Relaxed structures from a DFT study of H at the (11-24)[1-100] symmetric tilt grain boundary in hcp Ru

They can include metastable forms and reference structures, such as a clean host or a free molecule. Learned potentials proposed many of the starting structures, and made any amorphous part.

A slab (1 H and 120 Ru atoms, net moment 7.1 μB), relaxed in r2SCAN with the first 20 atoms held:
121
Lattice="4.6836 -6.8859 0 4.6836 6.8859 0 0 0 37.31" pbc="T T F"
Ru 4.282 -0.715 16.455
Ru 2.748 2.728 16.455
Ru 7.431 2.728 16.455
Ru 4.282 6.171 16.455
Ru 5.079 -5.176 17.073
Ru 1.951 -1.733 17.073
Ru 6.635 -1.733 17.073
Ru 5.079 1.71 17.073
Ru 4.288 -2.728 18.237
Ru 2.741 0.715 18.237
Ru 7.425 0.715 18.237
Ru 4.289 4.158 18.237
Ru 5.077 -5.18 19.399
Ru 1.953 -1.737 19.399
Ru 6.638 -1.737 19.399
Ru 5.076 1.706 19.399
Ru 4.279 -0.718 20.015
Ru 2.751 2.725 20.015
Ru 7.434 2.725 20.015
Ru 4.279 6.168 20.015
H 5.851 -2.215 5.686
Ru 4.294 -1.76 6.492
Ru 2.748 1.71 6.482
Ru 7.426 1.729 6.489
Ru 4.31 5.167 6.494
Ru 6.646 -2.748 7.208
Ru 5.054 -6.21 7.277
Ru 1.973 -2.748 7.255
Ru 5.059 0.671 7.274
Ru 4.309 -3.808 7.997
Ru 2.705 -0.357 7.974
Ru 7.41 -0.358 7.992
Ru 4.303 3.076 7.981
Ru 5.086 -1.451 8.854
Ru 1.946 2.022 8.855
Ru 6.628 2.003 8.854
Ru 5.088 5.442 8.867
Ru 4.294 -5.95 9.703
Ru 2.737 -2.508 9.7
Ru 7.424 -2.502 9.713
Ru 4.29 0.932 9.696
Ru 5.077 -3.573 10.542
Ru 1.958 -0.128 10.54
Ru 6.642 -0.134 10.538
Ru 5.071 3.31 10.538
Ru 4.294 -1.192 11.365
Ru 2.734 2.255 11.36
Ru 7.416 2.252 11.364
Ru 4.297 5.695 11.367
Ru 5.087 -5.692 12.216
Ru 1.943 -2.247 12.213
Ru 6.625 -2.246 12.22
Ru 5.088 1.193 12.209
Ru 4.303 -3.31 13.052
Ru 2.728 0.133 13.052
Ru 7.413 0.133 13.053
Ru 4.302 3.575 13.053
Ru 5.075 -0.921 13.897
Ru 1.956 2.519 13.897
Ru 6.637 2.519 13.897
Ru 5.075 5.963 13.898
Ru 4.259 -5.428 14.677
Ru 2.771 -1.986 14.677
Ru 7.454 -1.987 14.678
Ru 4.259 1.456 14.676
Ru 5.048 -3.056 15.611
Ru 1.982 0.386 15.611
Ru 6.666 0.387 15.611
Ru 5.048 3.829 15.611
Ru 5.046 -3.054 20.855
Ru 1.984 0.389 20.855
Ru 6.668 0.389 20.855
Ru 5.046 3.832 20.855
Ru 4.259 -5.437 21.796
Ru 2.771 -1.994 21.796
Ru 7.455 -1.994 21.796
Ru 4.259 1.449 21.796
Ru 5.075 -0.932 22.577
Ru 1.956 2.511 22.577
Ru 6.639 2.512 22.577
Ru 5.075 5.954 22.577
Ru 4.304 -3.316 23.426
Ru 2.726 0.127 23.427
Ru 7.41 0.126 23.427
Ru 4.304 3.569 23.427
Ru 5.084 -5.683 24.243
Ru 1.946 -2.24 24.243
Ru 6.63 -2.24 24.243
Ru 5.084 1.203 24.243
Ru 4.294 -1.198 25.111
Ru 2.736 2.245 25.111
Ru 7.42 2.245 25.111
Ru 4.295 5.688 25.111
Ru 5.077 -3.579 25.938
Ru 1.952 -0.136 25.939
Ru 6.636 -0.136 25.939
Ru 5.077 3.307 25.938
Ru 4.3 -5.955 26.77
Ru 2.729 -2.512 26.77
Ru 7.413 -2.512 26.77
Ru 4.3 0.931 26.77
Ru 5.08 -1.442 27.604
Ru 1.95 2.002 27.603
Ru 6.634 2.002 27.603
Ru 5.08 5.444 27.604
Ru 4.288 -3.831 28.452
Ru 2.743 -0.389 28.452
Ru 7.426 -0.389 28.452
Ru 4.288 3.055 28.452
Ru 5.058 -6.191 29.32
Ru 1.971 -2.748 29.32
Ru 6.654 -2.748 29.32
Ru 5.058 0.695 29.32
Ru 4.313 -1.701 30.048
Ru 2.717 1.742 30.048
Ru 7.4 1.742 30.048
Ru 4.313 5.185 30.048
Ru 5.083 -4.108 30.817
Ru 1.948 -0.663 30.817
Ru 6.632 -0.663 30.817
Ru 5.083 2.778 30.817

A slab (1 H and 120 Ru atoms, net moment 7.7 μB), relaxed in r2SCAN with the first 20 atoms held:
121
Lattice="4.6836 -6.8859 0 4.6836 6.8859 0 0 0 37.31" pbc="T T F"
Ru 4.282 -0.715 16.455
Ru 2.748 2.728 16.455
Ru 7.431 2.728 16.455
Ru 4.282 6.171 16.455
Ru 5.079 -5.176 17.073
Ru 1.951 -1.733 17.073
Ru 6.635 -1.733 17.073
Ru 5.079 1.71 17.073
Ru 4.288 -2.728 18.237
Ru 2.741 0.715 18.237
Ru 7.425 0.715 18.237
Ru 4.289 4.158 18.237
Ru 5.077 -5.18 19.399
Ru 1.953 -1.737 19.399
Ru 6.638 -1.737 19.399
Ru 5.076 1.706 19.399
Ru 4.279 -0.718 20.015
Ru 2.751 2.725 20.015
Ru 7.434 2.725 20.015
Ru 4.279 6.168 20.015
Ru 4.287 -1.722 6.493
Ru 2.744 1.72 6.493
Ru 7.427 1.72 6.493
Ru 4.287 5.164 6.493
Ru 5.06 -6.205 7.265
Ru 1.97 -2.763 7.265
Ru 6.654 -2.763 7.265
Ru 5.06 0.681 7.265
Ru 4.314 -3.807 7.982
Ru 2.715 -0.365 7.981
Ru 7.399 -0.365 7.981
Ru 4.314 3.079 7.982
Ru 5.087 -1.439 8.863
Ru 1.944 2.005 8.863
Ru 6.628 2.005 8.863
Ru 5.087 5.447 8.863
Ru 4.294 -5.95 9.701
Ru 2.736 -2.507 9.7
Ru 7.42 -2.507 9.7
Ru 4.294 0.936 9.701
Ru 5.073 -3.573 10.541
Ru 1.957 -0.13 10.541
Ru 6.641 -0.13 10.541
Ru 5.073 3.313 10.541
Ru 4.295 -1.191 11.364
Ru 2.735 2.251 11.364
Ru 7.418 2.251 11.364
Ru 4.295 5.695 11.364
Ru 5.087 -5.691 12.214
Ru 1.944 -2.248 12.215
Ru 6.628 -2.248 12.215
Ru 5.087 1.195 12.214
Ru 4.302 -3.311 13.053
Ru 2.728 0.132 13.053
Ru 7.412 0.132 13.053
Ru 4.302 3.574 13.053
Ru 5.075 -0.923 13.898
Ru 1.955 2.52 13.898
Ru 6.639 2.52 13.898
Ru 5.075 5.963 13.898
Ru 4.259 -5.429 14.676
Ru 2.771 -1.986 14.677
Ru 7.455 -1.986 14.677
Ru 4.259 1.457 14.676
Ru 5.048 -3.056 15.612
Ru 1.982 0.387 15.612
Ru 6.666 0.387 15.612
Ru 5.048 3.83 15.612
Ru 5.046 -3.054 20.855
Ru 1.984 0.389 20.855
Ru 6.668 0.389 20.854
Ru 5.046 3.831 20.856
Ru 4.259 -5.437 21.795
Ru 2.771 -1.993 21.796
Ru 7.455 -1.994 21.796
Ru 4.258 1.449 21.796
Ru 5.076 -0.93 22.574
Ru 1.955 2.511 22.576
Ru 6.64 2.512 22.576
Ru 5.075 5.954 22.577
Ru 4.303 -3.315 23.426
Ru 2.726 0.126 23.428
Ru 7.41 0.127 23.425
Ru 4.303 3.57 23.427
Ru 5.083 -5.682 24.243
Ru 1.946 -2.24 24.243
Ru 6.63 -2.237 24.243
Ru 5.083 1.205 24.243
Ru 4.294 -1.198 25.109
Ru 2.735 2.245 25.11
Ru 7.42 2.245 25.111
Ru 4.292 5.687 25.112
Ru 5.078 -3.58 25.934
Ru 1.953 -0.137 25.94
Ru 6.637 -0.138 25.938
Ru 5.076 3.307 25.94
Ru 4.301 -5.957 26.774
Ru 2.731 -2.515 26.771
Ru 7.414 -2.516 26.775
Ru 4.299 0.931 26.77
Ru 5.077 -1.439 27.603
Ru 1.95 2.008 27.593
Ru 6.631 1.998 27.601
Ru 5.08 5.446 27.606
Ru 4.284 -3.828 28.433
Ru 2.74 -0.38 28.459
Ru 7.43 -0.388 28.451
Ru 4.285 3.045 28.46
Ru 5.055 -6.192 29.312
Ru 1.976 -2.742 29.325
Ru 6.647 -2.74 29.31
Ru 5.053 0.696 29.312
Ru 4.311 -1.714 30.041
Ru 4.309 5.185 30.041
Ru 2.735 1.733 30.079
Ru 7.41 1.756 30.055
Ru 5.046 -4.089 30.836
Ru 1.924 -0.697 30.82
Ru 6.626 -0.644 30.813
Ru 5.097 2.783 30.825
H 1.866 2.011 31.583

A slab (1 H and 119 Ru atoms, net moment 5.9 μB), relaxed in r2SCAN with the first 20 atoms held:
120
Lattice="4.6836 -6.8859 0 4.6836 6.8859 0 0 0 37.31" pbc="T T F"
Ru 4.282 -0.715 16.455
Ru 2.748 2.728 16.455
Ru 7.431 2.728 16.455
Ru 4.282 6.171 16.455
Ru 5.079 -5.176 17.073
Ru 1.951 -1.733 17.073
Ru 6.635 -1.733 17.073
Ru 5.079 1.71 17.073
Ru 4.288 -2.728 18.237
Ru 2.741 0.715 18.237
Ru 7.425 0.715 18.237
Ru 4.289 4.158 18.237
Ru 5.077 -5.18 19.399
Ru 1.953 -1.737 19.399
Ru 6.638 -1.737 19.399
Ru 5.076 1.706 19.399
Ru 4.279 -0.718 20.015
Ru 2.751 2.725 20.015
Ru 7.434 2.725 20.015
Ru 4.279 6.168 20.015
Ru 4.287 -1.722 6.493
Ru 2.744 1.72 6.493
Ru 7.427 1.72 6.493
Ru 4.287 5.164 6.493
Ru 5.06 -6.205 7.265
Ru 1.97 -2.763 7.265
Ru 6.654 -2.763 7.265
Ru 5.059 0.68 7.265
Ru 4.314 -3.807 7.982
Ru 2.715 -0.365 7.981
Ru 7.399 -0.365 7.981
Ru 4.314 3.079 7.982
Ru 5.087 -1.439 8.863
Ru 1.944 2.005 8.863
Ru 6.628 2.005 8.863
Ru 5.087 5.447 8.863
Ru 4.294 -5.95 9.701
Ru 2.736 -2.507 9.701
Ru 7.42 -2.507 9.701
Ru 4.294 0.936 9.701
Ru 5.073 -3.573 10.541
Ru 1.957 -0.13 10.541
Ru 6.641 -0.13 10.541
Ru 5.073 3.313 10.541
Ru 4.295 -1.191 11.364
Ru 2.735 2.251 11.364
Ru 7.418 2.251 11.364
Ru 4.295 5.695 11.364
Ru 5.087 -5.691 12.214
Ru 1.944 -2.248 12.214
Ru 6.628 -2.248 12.215
Ru 5.086 1.194 12.214
Ru 4.302 -3.311 13.053
Ru 2.729 0.132 13.053
Ru 7.412 0.132 13.053
Ru 4.302 3.574 13.053
Ru 5.075 -0.923 13.898
Ru 1.955 2.521 13.898
Ru 6.639 2.52 13.898
Ru 5.075 5.963 13.898
Ru 4.259 -5.429 14.676
Ru 2.771 -1.986 14.677
Ru 7.455 -1.986 14.677
Ru 4.259 1.457 14.676
Ru 5.048 -3.056 15.612
Ru 1.982 0.387 15.612
Ru 6.666 0.386 15.612
Ru 5.048 3.83 15.612
Ru 5.047 -3.056 20.857
Ru 1.984 0.385 20.859
Ru 6.667 0.388 20.855
Ru 5.046 3.831 20.856
Ru 4.258 -5.437 21.796
Ru 2.773 -1.99 21.793
Ru 7.454 -1.993 21.796
Ru 4.261 1.45 21.797
Ru 5.075 -0.932 22.578
Ru 1.955 2.513 22.579
Ru 6.639 2.515 22.575
Ru 5.076 5.956 22.573
Ru 4.303 -3.315 23.423
Ru 2.727 0.129 23.427
Ru 7.408 0.128 23.426
Ru 4.303 3.57 23.422
Ru 5.083 -5.683 24.244
Ru 1.947 -2.244 24.246
Ru 6.629 -2.237 24.246
Ru 5.085 1.195 24.251
Ru 4.299 -1.199 25.114
Ru 7.42 2.249 25.105
Ru 2.735 2.25 25.113
Ru 4.29 5.688 25.105
Ru 5.077 -3.59 25.941
Ru 1.954 -0.125 25.933
Ru 6.637 -0.131 25.947
Ru 5.077 3.304 25.927
Ru 4.288 -5.966 26.774
Ru 2.725 -2.505 26.769
Ru 7.414 -2.505 26.783
Ru 4.303 0.928 26.765
Ru 5.08 -1.444 27.602
Ru 1.951 2.019 27.619
Ru 6.636 1.998 27.607
Ru 5.086 5.436 27.582
Ru 4.284 -3.842 28.437
Ru 2.743 -0.371 28.444
Ru 4.289 3.045 28.438
Ru 7.408 -0.354 28.503
Ru 5.053 -6.194 29.297
Ru 1.95 -2.725 29.319
Ru 6.659 -2.743 29.334
Ru 5.084 0.694 29.278
Ru 4.27 -1.758 30.042
H 6.05 -1.129 30.042
Ru 7.385 1.818 30.043
Ru 4.367 5.172 29.981
Ru 2.738 1.76 30.082
Ru 5.093 -4.15 30.795
Ru 1.958 -0.639 30.809
Ru 5.083 2.761 30.794

A slab (1 H and 119 Ru atoms, net moment 4.9 μB), relaxed in r2SCAN with the first 20 atoms held:
120
Lattice="4.6836 -6.8859 0 4.6836 6.8859 0 0 0 37.31" pbc="T T F"
Ru 4.282 -0.715 16.455
Ru 2.748 2.728 16.455
Ru 7.431 2.728 16.455
Ru 4.282 6.171 16.455
Ru 5.079 -5.176 17.073
Ru 1.951 -1.733 17.073
Ru 6.635 -1.733 17.073
Ru 5.079 1.71 17.073
Ru 4.288 -2.728 18.237
Ru 2.741 0.715 18.237
Ru 7.425 0.715 18.237
Ru 4.289 4.158 18.237
Ru 5.077 -5.18 19.399
Ru 1.953 -1.737 19.399
Ru 6.638 -1.737 19.399
Ru 5.076 1.706 19.399
Ru 4.279 -0.718 20.015
Ru 2.751 2.725 20.015
Ru 7.434 2.725 20.015
Ru 4.279 6.168 20.015
Ru 4.287 -1.722 6.493
Ru 2.744 1.72 6.493
Ru 7.427 1.72 6.493
Ru 4.287 5.164 6.493
Ru 5.06 -6.205 7.265
Ru 1.97 -2.763 7.265
Ru 6.654 -2.763 7.265
Ru 5.06 0.68 7.265
Ru 4.314 -3.807 7.982
Ru 2.715 -0.365 7.981
Ru 7.399 -0.365 7.981
Ru 4.314 3.079 7.982
Ru 5.087 -1.439 8.863
Ru 1.944 2.005 8.863
Ru 6.628 2.005 8.863
Ru 5.087 5.447 8.863
Ru 4.294 -5.95 9.701
Ru 2.736 -2.507 9.7
Ru 7.42 -2.507 9.7
Ru 4.294 0.936 9.701
Ru 5.073 -3.573 10.541
Ru 1.957 -0.13 10.541
Ru 6.641 -0.13 10.541
Ru 5.073 3.312 10.541
Ru 4.295 -1.191 11.364
Ru 2.735 2.251 11.364
Ru 7.418 2.251 11.364
Ru 4.295 5.695 11.364
Ru 5.087 -5.691 12.214
Ru 1.944 -2.248 12.214
Ru 6.628 -2.248 12.215
Ru 5.086 1.194 12.214
Ru 4.302 -3.311 13.053
Ru 2.729 0.132 13.053
Ru 7.412 0.132 13.053
Ru 4.302 3.574 13.053
Ru 5.075 -0.923 13.898
Ru 1.955 2.521 13.898
Ru 6.639 2.52 13.898
Ru 5.075 5.963 13.898
Ru 4.259 -5.429 14.676
Ru 2.771 -1.986 14.676
Ru 7.455 -1.987 14.676
Ru 4.259 1.457 14.677
Ru 5.048 -3.056 15.612
Ru 1.982 0.387 15.612
Ru 6.666 0.386 15.612
Ru 5.048 3.83 15.612
Ru 5.047 -3.056 20.857
Ru 1.984 0.386 20.858
Ru 6.667 0.388 20.855
Ru 5.046 3.831 20.856
Ru 4.258 -5.436 21.796
Ru 2.773 -1.99 21.794
Ru 7.454 -1.992 21.796
Ru 4.261 1.45 21.797
Ru 5.075 -0.932 22.579
Ru 1.956 2.512 22.578
Ru 6.639 2.515 22.576
Ru 5.076 5.956 22.573
Ru 4.303 -3.316 23.423
Ru 2.727 0.129 23.426
Ru 7.407 0.128 23.427
Ru 4.304 3.57 23.423
Ru 5.084 -5.683 24.245
Ru 1.945 -2.244 24.246
Ru 6.628 -2.237 24.247
Ru 5.086 1.196 24.249
Ru 4.298 -1.198 25.116
Ru 2.734 2.25 25.113
Ru 7.419 2.247 25.11
Ru 4.293 5.689 25.104
Ru 5.077 -3.586 25.935
Ru 1.955 -0.128 25.935
Ru 6.637 -0.131 25.947
Ru 5.08 3.303 25.929
Ru 4.292 -5.963 26.768
Ru 2.724 -2.504 26.766
Ru 7.416 -2.507 26.779
Ru 4.304 0.93 26.765
Ru 5.084 -1.434 27.619
Ru 1.951 2.02 27.617
Ru 6.633 1.989 27.616
Ru 5.084 5.436 27.59
Ru 4.284 -3.841 28.426
Ru 4.286 3.044 28.436
Ru 2.741 -0.367 28.452
Ru 7.396 -0.371 28.498
Ru 5.047 -6.19 29.292
Ru 6.659 -2.75 29.299
Ru 1.959 -2.736 29.32
Ru 5.078 0.672 29.303
Ru 4.264 -1.774 30.035
Ru 4.342 5.18 29.983
Ru 2.725 1.756 30.074
Ru 7.406 1.791 30.054
Ru 5.095 -4.101 30.784
Ru 1.942 -0.642 30.81
Ru 5.049 2.816 30.8
H 5.901 1.132 30.96
